Relaxed crystal structures

Sr4Sb2O (I4/mmm), relaxed in r2SCAN+rVV10:
{"group": "I4/mmm", "cell": {"a": 5.267, "c": 16.8}, "sites": [["Sr", "4c", 0, 0.5, 0], ["Sr", "4d", 0, 0.5, 0.25], ["Sb", "4e", 0, 0, 0.3639], ["O", "2a", 0, 0, 0]]}
